Relaxed crystal structures

C5H9O3NS (P1), relaxed in r2SCAN+D4:
{"group": "P1", "cell": {"a": 5.011, "b": 5.734, "c": 6.391, "alpha": 95.33, "beta": 102.78, "gamma": 102.5}, "sites": [["C", "1a", 0, 0, 0], ["C", "1a", 0.0308, 0.8074, 0.8394], ["C", "1a", 0.6724, 0.5751, 0.261], ["C", "1a", 0.7933, 0.3108, 0.5376], ["C", "1a", 0.8574, 0.5676, 0.4819], ["H", "1a", 0.042, 0.9473, 0.161], ["H", "1a", 0.0756, 0.6077, 0.4663], ["H", "1a", 0.1626, 0.164, 0.0069], ["H", "1a", 0.4033, 0.7292, 0.1], ["H", "1a", 0.4759, 0.3414, 0.76], ["H", "1a", 0.6693, 0.821, 0.6253], ["H", "1a", 0.794, 0.0404, 0.9612], ["H", "1a", 0.815, 0.187, 0.4064], ["H", "1a", 0.944, 0.3028, 0.6861], ["O", "1a", 0.2339, 0.7108, 0.8755], ["O", "1a", 0.5196, 0.7347, 0.2576], ["O", "1a", 0.6745, 0.4394, 0.1034], ["N", "1a", 0.837, 0.7459, 0.6501], ["S", "1a", 0.4382, 0.2039, 0.5678]]}

C4H8O5S (Cm), relaxed in r2SCAN+D4:
{"group": "Im", "cell": {"a": 5.014, "b": 9.042, "c": 7.574, "beta": 87.96}, "sites": [["C", "4b", -0.047, 0.1331, 0.098], ["C", "4b", 0.0315, 0.1276, -0.0957], ["O", "2a", 0.053, 0, 0.184], ["O", "2a", -0.0779, 0, -0.1748], ["H", "4b", 0.0434, 0.2265, 0.1635], ["H", "4b", -0.0487, 0.2248, -0.1595], ["H", "4b", -0.2632, 0.1351, 0.1183], ["H", "4b", 0.2495, 0.1273, -0.1143], ["S", "2a", -0.0512, 0, 0.4436], ["O", "2a", -0.3355, 0, 0.4299], ["O", "4b", 0.0768, 0.1368, 0.4827]]}

O3N2H6S (R3), relaxed in r2SCAN+D4:
{"group": "R3", "cell": {"a": 6.988, "c": 8.534}, "sites": [["S", "3a", 0, 0, 0.02], ["O", "9b", 0.149, -0.0809, -0.0128], ["N", "3a", 0, 0, 0.23], ["N", "3a", 0, 0, -0.3687], ["H", "9b", 0.1612, 0.085, 0.2691], ["H", "9b", 0.1038, -0.05, -0.4101]]}

NH3S2O6 (P1), no spin, relaxed in r2SCAN+D4:
{"group": "P1", "cell": {"a": 5.449, "b": 5.523, "c": 5.234, "alpha": 61.02, "beta": 92.13, "gamma": 78.74}, "sites": [["S", "1a", 0, 0, 0], ["O", "1a", 0.0967, 0.0793, -0.2701], ["O", "1a", -0.2921, 0.0957, -0.0462], ["O", "1a", 0.1145, 0.0295, 0.2276], ["N", "1a", 0.0131, -0.3674, 0.1614], ["S", "1a", 0.5608, 0.4625, -0.3146], ["O", "1a", 0.5295, -0.5495, 0.4175], ["O", "1a", 0.3424, 0.4997, -0.1852], ["O", "1a", 0.7575, -0.3987, -0.3024], ["H", "1a", -0.0762, -0.4048, 0.0101], ["H", "1a", 0.2022, -0.4764, 0.2227], ["H", "1a", -0.0722, -0.431, 0.3477]]}

NH3SO2 (C2), relaxed in r2SCAN+D4:
{"group": "I2", "cell": {"a": 6.754, "b": 7.678, "c": 5.448, "beta": 90.88}, "sites": [["S", "2a", 0, 0, 0], ["S", "2a", 0, -0.4275, 0], ["N", "4c", 0.1957, 0.1519, -0.0131], ["O", "4c", 0.1776, -0.3179, 0.0422], ["O", "4c", -0.0337, -0.5401, 0.2182], ["H", "4c", 0.1556, 0.2595, -0.1189], ["H", "4c", 0.2416, 0.1854, 0.1657], ["H", "4c", 0.3086, 0.0833, -0.1013]]}

O4N3H9S2 (P1), relaxed in r2SCAN+D4:
{"group": "P1", "cell": {"a": 5.958, "b": 6.713, "c": 4.774, "alpha": 61.18, "beta": 82.02, "gamma": 79.97}, "sites": [["S", "1a", 0, 0, 0], ["S", "1a", 0.5605, 0.501, -0.6473], ["N", "1a", 0.0346, 0.297, -0.1786], ["N", "1a", 0.2729, -0.0333, -0.2901], ["N", "1a", -0.2669, 0.0582, 0.2585], ["O", "1a", 0.8138, 0.4687, -0.7247], ["O", "1a", 0.5085, 0.305, -0.3271], ["O", "1a", 0.4351, 0.4952, -0.8874], ["O", "1a", 0.4957, 0.7185, -0.6372], ["H", "1a", -0.0457, 0.383, -0.3979], ["H", "1a", 0.2086, 0.3163, -0.2199], ["H", "1a", -0.0408, 0.3632, -0.0268], ["H", "1a", 0.3934, 0.0691, -0.3219], ["H", "1a", 0.3378, -0.2036, -0.1656], ["H", "1a", 0.2294, -0.0058, -0.5055], ["H", "1a", -0.3753, 0.1995, 0.1203], ["H", "1a", -0.3473, -0.0857, 0.3306], ["H", "1a", -0.2274, 0.071, 0.4493]]}

N2H8S2O5 (P1), no spin, relaxed in r2SCAN+D4:
{"group": "P1", "cell": {"a": 6.75, "b": 6.34, "c": 4.792, "alpha": 57, "beta": 88.31, "gamma": 73.48}, "sites": [["S", "1a", 0, 0, 0], ["S", "1a", 0.6377, 0.6648, -0.8777], ["N", "1a", 0.0938, 0.2744, -0.1631], ["O", "1a", 0.3113, 0.2016, -0.6258], ["N", "1a", -0.2329, 0.1405, 0.0946], ["O", "1a", 0.8574, 0.6256, -0.7698], ["O", "1a", 0.5771, 0.4362, -0.613], ["O", "1a", 0.6237, 0.6837, -1.1997], ["O", "1a", 0.5015, 0.9164, -0.9299], ["H", "1a", -0.0192, 0.4464, -0.3511], ["H", "1a", 0.209, 0.235, -0.2937], ["H", "1a", 0.1615, 0.2787, 0.0266], ["H", "1a", 0.4024, 0.3063, -0.6512], ["H", "1a", 0.4062, 0.0195, -0.5128], ["H", "1a", -0.2944, 0.3465, -0.0785], ["H", "1a", -0.3466, 0.0537, 0.0842], ["H", "1a", -0.2128, 0.1048, 0.3292]]}

C2H6O4N2S (C2), no spin, relaxed in r2SCAN+D4:
{"group": "I2", "cell": {"a": 7.353, "b": 7.506, "c": 5.519, "beta": 79.78}, "sites": [["S", "2a", 0, 0, 0], ["N", "4c", 0.1779, 0.1534, 0.0182], ["O", "4c", 0.2151, -0.3001, -0.0226], ["C", "4c", 0.0858, -0.4045, 0.0601], ["O", "4c", 0.083, -0.5091, 0.2403], ["H", "4c", 0.1345, 0.2581, 0.1375], ["H", "4c", 0.233, 0.1977, -0.1594], ["H", "4c", 0.278, 0.0798, 0.0983]]}

N2H8S2O5 (P1), no spin, relaxed in r2SCAN+D4:
{"group": "P1", "cell": {"a": 6.581, "b": 6.745, "c": 4.312, "alpha": 64.7, "beta": 75.58, "gamma": 88.33}, "sites": [["S", "1a", 0, 0, 0], ["S", "1a", 0.5681, 0.5416, -0.8325], ["N", "1a", -0.0512, 0.2293, -0.3778], ["N", "1a", 0.2914, -0.0084, -0.4215], ["O", "1a", -0.2213, 0.0229, 0.2779], ["O", "1a", 0.7642, 0.5248, -1.0595], ["O", "1a", 0.5313, 0.3716, -0.4618], ["O", "1a", 0.3824, 0.4856, -0.966], ["O", "1a", 0.5331, 0.7583, -0.8462], ["H", "1a", -0.1412, 0.1737, -0.4948], ["H", "1a", 0.0868, 0.3102, -0.5596], ["H", "1a", -0.1343, 0.3332, -0.2837], ["H", "1a", 0.4134, 0.0875, -0.4382], ["H", "1a", 0.3192, -0.1684, -0.2996], ["H", "1a", 0.2818, 0.0229, -0.6692], ["H", "1a", -0.3291, -0.0794, 0.2905], ["H", "1a", 0.4425, 0.4415, -1.1674]]}

N2H8S2O5 (P1), relaxed in r2SCAN+D4:
{"group": "P1", "cell": {"a": 6.581, "b": 6.745, "c": 4.312, "alpha": 64.7, "beta": 75.58, "gamma": 88.34}, "sites": [["S", "1a", 0, 0, 0], ["S", "1a", 0.5681, 0.5416, -0.8325], ["N", "1a", -0.0512, 0.2293, -0.3779], ["N", "1a", 0.2914, -0.0084, -0.4216], ["O", "1a", -0.2213, 0.0229, 0.2778], ["O", "1a", 0.7643, 0.5248, -1.0595], ["O", "1a", 0.5313, 0.3716, -0.4618], ["O", "1a", 0.3825, 0.4855, -0.966], ["O", "1a", 0.5331, 0.7583, -0.8463], ["H", "1a", -0.1412, 0.1737, -0.4948], ["H", "1a", 0.0868, 0.3102, -0.5595], ["H", "1a", -0.1343, 0.3332, -0.2838], ["H", "1a", 0.4134, 0.0875, -0.4382], ["H", "1a", 0.3192, -0.1684, -0.2996], ["H", "1a", 0.2818, 0.0229, -0.6693], ["H", "1a", -0.3291, -0.0794, 0.2904], ["H", "1a", 0.4425, 0.4414, -1.1674]]}

CH10O4N2S2 (P1), no spin, relaxed in r2SCAN+D4:
{"group": "P1", "cell": {"a": 7.499, "b": 6.192, "c": 4.306, "alpha": 63.12, "beta": 82.75, "gamma": 89.35}, "sites": [["S", "1a", 0, 0, 0], ["S", "1a", 0.504, 0.5505, -0.7483], ["C", "1a", -0.0183, 0.3198, -0.2927], ["N", "1a", 0.2126, -0.0176, -0.3138], ["N", "1a", -0.2305, 0.0303, 0.321], ["O", "1a", 0.678, 0.5552, -0.941], ["O", "1a", 0.4823, 0.3494, -0.3859], ["O", "1a", 0.3567, 0.486, -0.9318], ["O", "1a", 0.453, 0.7787, -0.7543], ["H", "1a", -0.1584, 0.3548, -0.3287], ["H", "1a", 0.0611, 0.364, -0.5447], ["H", "1a", 0.0307, 0.4328, -0.1845], ["H", "1a", 0.3157, 0.1, -0.3449], ["H", "1a", 0.2554, -0.1893, -0.1928], ["H", "1a", 0.1787, 0.0115, -0.5519], ["H", "1a", -0.2492, 0.2036, 0.2812], ["H", "1a", -0.3409, -0.0329, 0.2647], ["H", "1a", -0.2173, -0.078, 0.5775], ["H", "1a", 0.4142, 0.4312, -1.1105]]}

O4N3H9S2 (P1), no spin, relaxed in r2SCAN+D4:
{"group": "P1", "cell": {"a": 7.333, "b": 6.348, "c": 4.312, "alpha": 61.77, "beta": 85.57, "gamma": 87.37}, "sites": [["S", "1a", 0, 0, 0], ["S", "1a", 0.5, 0.5186, -0.6769], ["N", "1a", -0.0213, 0.2943, -0.2618], ["N", "1a", 0.2114, -0.0232, -0.2895], ["N", "1a", -0.2461, 0.003, 0.3479], ["O", "1a", 0.6802, 0.5241, -0.8468], ["O", "1a", 0.4847, 0.3165, -0.3138], ["O", "1a", 0.357, 0.4635, -0.8843], ["O", "1a", 0.4377, 0.7416, -0.6883], ["H", "1a", -0.1388, 0.3442, -0.389], ["H", "1a", -0.0013, 0.3921, -0.1385], ["H", "1a", 0.3127, 0.0868, -0.3031], ["H", "1a", 0.2584, -0.1956, -0.1722], ["H", "1a", 0.1735, 0.0189, -0.5354], ["H", "1a", -0.2721, 0.1739, 0.3003], ["H", "1a", -0.3558, -0.0591, 0.2863], ["H", "1a", -0.2272, -0.1015, 0.6085], ["H", "1a", 0.4174, 0.4041, -1.0495]]}

O4N3H9S2 (P1), relaxed in r2SCAN+D4:
{"group": "P1", "cell": {"a": 7.337, "b": 6.341, "c": 4.313, "alpha": 61.77, "beta": 85.7, "gamma": 87.41}, "sites": [["S", "1a", 0, 0, 0], ["S", "1a", 0.4994, 0.5183, -0.6757], ["N", "1a", -0.0211, 0.2946, -0.2618], ["N", "1a", 0.2108, -0.0238, -0.2889], ["N", "1a", -0.2464, 0.0033, 0.3464], ["O", "1a", 0.6794, 0.5242, -0.8454], ["O", "1a", 0.4844, 0.3158, -0.3128], ["O", "1a", 0.3565, 0.4628, -0.8835], ["O", "1a", 0.4367, 0.7414, -0.6872], ["H", "1a", -0.1387, 0.3448, -0.3893], ["H", "1a", -0.0008, 0.3926, -0.1388], ["H", "1a", 0.3123, 0.0861, -0.3026], ["H", "1a", 0.2576, -0.1964, -0.1713], ["H", "1a", 0.1727, 0.0182, -0.5347], ["H", "1a", -0.2723, 0.1743, 0.2989], ["H", "1a", -0.3561, -0.0585, 0.2838], ["H", "1a", -0.2278, -0.1015, 0.6071], ["H", "1a", 0.4169, 0.4033, -1.0485]]}

O4N3H9S2 (P1), relaxed in PBE+D3:
{"group": "P1", "cell": {"a": 7.25, "b": 6.484, "c": 4.361, "alpha": 64.6, "beta": 90.56, "gamma": 90.05}, "sites": [["S", "1a", 0, 0, 0], ["S", "1a", 0.5097, 0.4939, -0.6344], ["N", "1a", 0.0023, 0.282, -0.2296], ["N", "1a", 0.2182, -0.0436, -0.2671], ["N", "1a", -0.2293, 0.011, 0.3125], ["O", "1a", 0.6921, 0.4854, -0.7728], ["O", "1a", 0.4867, 0.3051, -0.2869], ["O", "1a", 0.359, 0.4448, -0.8648], ["O", "1a", 0.4583, 0.7153, -0.6471], ["H", "1a", -0.1104, 0.35, -0.3831], ["H", "1a", 0.0435, 0.3728, -0.1003], ["H", "1a", 0.3192, 0.0719, -0.282], ["H", "1a", 0.2696, -0.206, -0.1383], ["H", "1a", 0.1772, -0.0198, -0.5067], ["H", "1a", -0.2698, 0.1774, 0.2373], ["H", "1a", -0.3386, -0.084, 0.2928], ["H", "1a", -0.1879, -0.0521, 0.5623], ["H", "1a", 0.4188, 0.3913, -1.0319]]}

C2N2S (Fmm2), relaxed in r2SCAN+D4:
{"group": "Fmm2", "cell": {"a": 9.008, "b": 6.479, "c": 6.864}, "sites": [["S", "4a", 0, 0, 0], ["C", "8d", 0.1387, 0, 0.1671], ["N", "8d", 0.2371, 0, 0.2751]]}

O4N3H9S2 (P1), relaxed in r2SCAN:
{"group": "P1", "cell": {"a": 7.475, "b": 6.534, "c": 4.34, "alpha": 62.17, "beta": 84.93, "gamma": 85.7}, "sites": [["S", "1a", 0, 0, 0], ["S", "1a", 0.4949, 0.5142, -0.6692], ["N", "1a", -0.0357, 0.2819, -0.2587], ["N", "1a", 0.2137, -0.0144, -0.2894], ["N", "1a", -0.2475, -0.0087, 0.3523], ["O", "1a", 0.6722, 0.4972, -0.8253], ["O", "1a", 0.4689, 0.3227, -0.31], ["O", "1a", 0.352, 0.4771, -0.8844], ["O", "1a", 0.445, 0.7377, -0.6865], ["H", "1a", -0.1494, 0.3244, -0.3903], ["H", "1a", -0.0247, 0.3812, -0.1399], ["H", "1a", 0.3061, 0.0982, -0.3042], ["H", "1a", 0.2678, -0.1792, -0.1745], ["H", "1a", 0.1769, 0.0236, -0.5319], ["H", "1a", -0.284, 0.1564, 0.3025], ["H", "1a", -0.3508, -0.0798, 0.302], ["H", "1a", -0.2227, -0.1034, 0.6087], ["H", "1a", 0.4083, 0.415, -1.0475]]}
